Relaxed crystal structures

Li4CuFe3O8 (R-3m), relaxed in r2SCAN+U:
{"group": "R-3m", "cell": {"a": 5.871, "c": 14.482}, "sites": [["Li", "3a", 0, 0, 0], ["Li", "9e", 0.5, 0, 0], ["Cu", "3b", 0, 0, 0.5], ["Fe", "9d", 0.5, 0, 0.5], ["O", "6c", 0, 0, 0.2438], ["O", "18h", 0.1678, 0.8322, 0.0896]]}

Li5CuFe2O8 (P2), relaxed in r2SCAN+U:
{"group": "P2", "cell": {"a": 5.092, "b": 5.663, "c": 5.104, "beta": 111.85}, "sites": [["Fe", "1a", 0, 0.985, 0], ["Li", "1a", 0, 0.4826, 0], ["Fe", "1c", 0.5, 0.2406, 0], ["Cu", "1c", 0.5, 0.7338, 0], ["Li", "1b", 0, 0.24, 0.5], ["Li", "1b", 0, 0.723, 0.5], ["Li", "1d", 0.5, -0.0158, 0.5], ["Li", "1d", 0.5, 0.4812, 0.5], ["O", "2e", 0.2411, 0.7498, 0.2202], ["O", "2e", 0.2361, 0.2167, 0.227], ["O", "2e", 0.7328, 0.9953, 0.2296], ["O", "2e", 0.7177, 0.4738, 0.2373]]}
